Relaxed structures: R-3m RbHoSe2(0001) on Fm-3m CaSe(100)

6 cells of RbHoSe2(0001) on 5 of CaSe(100), with [11-20] along [011]; the film is strained by +0.2% and −3.5% in the plane and +0.8% along its normal. The learned potential PET-MAD placed the film on the substrate, for up to three pairs of terminations. DFT then relaxed up to 6 Å on each side of the interface, with the rest of the substrate held and the rest of the film rigid, and the same atoms of each slab alone.

The interface (35 Ca, 18 Ho, 18 Rb and 71 Se atoms), relaxed in r2SCAN+rVV10:
142
Lattice="4.1864 0 0 0 20.9318 0 0 0 60.48" pbc="T T F"
Se 2.094 2.092 7.788
Se 2.094 6.279 7.788
Se 2.094 10.465 7.788
Se 2.094 14.651 7.788
Se 2.094 18.838 7.788
Ca 0.001 -0.001 7.9
Ca 0.001 4.185 7.9
Ca 0.001 8.372 7.9
Ca 0.001 12.558 7.9
Ca 0.001 16.744 7.9
Se 4.185 -0.001 10.795
Ca 2.094 2.093 10.753
Se 4.185 4.186 10.795
Ca 2.094 6.279 10.753
Se 4.185 8.372 10.795
Ca 2.094 10.466 10.753
Se 4.185 12.559 10.795
Ca 2.094 14.652 10.753
Se 4.185 16.745 10.795
Ca 2.094 18.838 10.753
Ca 0 0 13.733
Se 2.093 2.093 13.733
Ca 0 4.186 13.733
Se 2.093 6.279 13.733
Ca 0 8.373 13.733
Se 2.093 10.466 13.733
Ca 0 12.559 13.733
Se 2.093 14.652 13.733
Ca 0 16.745 13.733
Se 2.093 18.839 13.733
Se 0 0 16.693
Ca 2.093 2.093 16.693
Se 0 4.186 16.693
Ca 2.093 6.279 16.693
Se 0 8.373 16.693
Ca 2.093 10.466 16.693
Se 0 12.559 16.693
Ca 2.093 14.652 16.693
Se 0 16.745 16.693
Ca 2.093 18.839 16.693
Ca 0 0 19.653
Se 2.093 2.093 19.653
Ca 0 4.186 19.653
Se 2.093 6.279 19.653
Ca 0 8.373 19.653
Se 2.093 10.466 19.653
Ca 0 12.559 19.653
Se 2.093 14.652 19.653
Ca 0 16.745 19.653
Se 2.093 18.839 19.653
Se 0 -0.001 22.645
Ca 2.093 2.083 22.633
Se 0 4.18 22.584
Ca 2.093 6.283 22.614
Se 0 8.375 22.614
Ca 2.093 10.466 22.633
Se 0 12.556 22.617
Ca 2.093 14.647 22.615
Se 0 16.75 22.583
Ca 2.093 18.846 22.632
Ca 4.186 4.204 25.434
Ca 4.186 16.726 25.432
Ca 4.186 8.341 25.504
Ca 0 12.589 25.51
Se 2.092 6.264 25.604
Se 2.093 14.668 25.606
Ca 4.186 20.929 25.569
Se 2.092 2.113 25.66
Se 2.093 10.465 25.656
Se 2.092 18.815 25.658
Rb 2.083 3.411 29.267
Rb 2.083 10.406 29.291
Rb 2.083 17.428 29.253
Se 4.176 2.301 31.397
Se 2.082 5.837 31.375
Se 4.176 9.272 31.405
Se 2.082 12.817 31.374
Se 4.176 16.265 31.377
Se 2.083 19.806 31.37
Ho 4.176 4.697 32.942
Ho 4.176 11.674 32.947
Ho 4.176 18.653 32.937
Ho 2.083 1.173 32.977
Ho 2.082 8.141 32.976
Ho 2.083 15.13 32.957
Se 4.176 0.048 34.547
Se 2.082 3.538 34.533
Se 2.082 10.515 34.533
Se 4.176 14.012 34.538
Se 2.083 17.494 34.523
Se 4.176 7.023 34.552
Rb 4.176 2.423 36.945
Rb 2.083 5.911 36.945
Rb 4.176 9.4 36.945
Rb 2.083 12.889 36.945
Rb 4.176 16.377 36.945
Rb 2.083 19.866 36.945
Se 2.082 1.245 39.342
Se 4.175 4.733 39.342
Se 2.082 8.222 39.342
Se 4.175 11.71 39.342
Se 2.082 15.199 39.342
Se 4.175 18.688 39.342
Ho 4.176 0.097 40.927
Ho 2.083 3.585 40.927
Ho 4.176 7.074 40.927
Ho 2.083 10.563 40.927
Ho 4.176 14.051 40.927
Ho 2.083 17.54 40.927
Se 4.175 2.436 42.512
Se 2.082 5.925 42.512
Se 4.175 9.413 42.512
Se 2.082 12.902 42.512
Se 4.175 16.39 42.512
Se 2.082 19.879 42.512
Rb 2.083 1.26 44.907
Rb 4.176 4.748 44.907
Rb 2.083 8.237 44.907
Rb 4.176 11.726 44.907
Rb 2.083 15.214 44.907
Rb 4.176 18.703 44.907
Se 4.175 0.082 47.304
Se 2.082 3.57 47.304
Se 4.175 7.059 47.304
Se 2.082 10.548 47.304
Se 4.175 14.036 47.304
Se 2.082 17.525 47.304
Ho 4.174 2.412 48.917
Ho 2.081 5.931 48.904
Ho 4.174 9.39 48.917
Ho 2.081 12.908 48.904
Ho 4.174 16.367 48.917
Ho 2.081 19.885 48.904
Se 2.086 1.267 50.51
Se 4.176 4.799 50.504
Se 2.086 8.244 50.51
Se 4.176 11.776 50.504
Se 2.086 15.221 50.51
Se 4.176 18.753 50.504
Rb 2.084 3.643 52.642
Rb 2.084 10.62 52.642
Rb 2.084 17.598 52.642

The strained slab of R-3m RbHoSe2(0001) alone (18 Ho, 18 Rb and 36 Se atoms), relaxed in r2SCAN+rVV10:
72
Lattice="4.1864 0 0 0 20.9318 0 0 0 38.4" pbc="T T F"
Rb 2.083 3.448 7.581
Rb 2.083 10.425 7.581
Rb 2.083 17.404 7.58
Se 2.083 5.849 9.639
Se 2.083 12.825 9.639
Se 2.083 19.803 9.639
Se 4.176 2.304 9.661
Se 4.176 9.281 9.661
Se 4.176 16.259 9.66
Ho 2.083 1.173 11.242
Ho 4.176 4.702 11.212
Ho 2.083 8.15 11.242
Ho 4.176 11.679 11.212
Ho 2.083 15.127 11.241
Ho 4.176 18.656 11.212
Se 4.176 0.053 12.811
Se 2.083 3.542 12.793
Se 4.176 7.031 12.81
Se 2.083 10.519 12.793
Se 4.176 14.008 12.81
Se 2.083 17.496 12.792
Rb 4.177 2.424 15.215
Rb 2.084 5.913 15.215
Rb 4.177 9.401 15.215
Rb 2.084 12.89 15.215
Rb 4.177 16.378 15.215
Rb 2.084 19.867 15.215
Se 2.083 1.246 17.611
Se 4.176 4.734 17.611
Se 2.083 8.223 17.611
Se 4.176 11.712 17.611
Se 2.083 15.2 17.611
Se 4.176 18.689 17.611
Ho 4.177 0.098 19.196
Ho 2.084 3.587 19.196
Ho 4.177 7.075 19.196
Ho 2.084 10.564 19.196
Ho 4.177 14.053 19.196
Ho 2.084 17.541 19.196
Se 4.176 2.437 20.782
Se 2.083 5.926 20.782
Se 4.176 9.414 20.782
Se 2.083 12.903 20.782
Se 4.176 16.392 20.782
Se 2.083 19.88 20.782
Rb 2.084 1.261 23.177
Rb 4.177 4.75 23.177
Rb 2.084 8.238 23.177
Rb 4.177 11.727 23.177
Rb 2.084 15.216 23.177
Rb 4.177 18.704 23.177
Se 4.176 0.083 25.573
Se 2.083 3.571 25.573
Se 4.176 7.06 25.573
Se 2.083 10.549 25.573
Se 4.176 14.037 25.573
Se 2.083 17.526 25.573
Ho 4.175 2.414 27.187
Ho 2.082 5.932 27.174
Ho 4.175 9.391 27.187
Ho 2.082 12.909 27.174
Ho 4.175 16.368 27.187
Ho 2.082 19.887 27.174
Se 2.087 1.268 28.78
Se 4.177 4.8 28.773
Se 2.087 8.245 28.78
Se 4.177 11.777 28.773
Se 2.087 15.222 28.78
Se 4.177 18.755 28.773
Rb 2.085 3.644 30.911
Rb 2.085 10.621 30.911
Rb 2.085 17.599 30.911
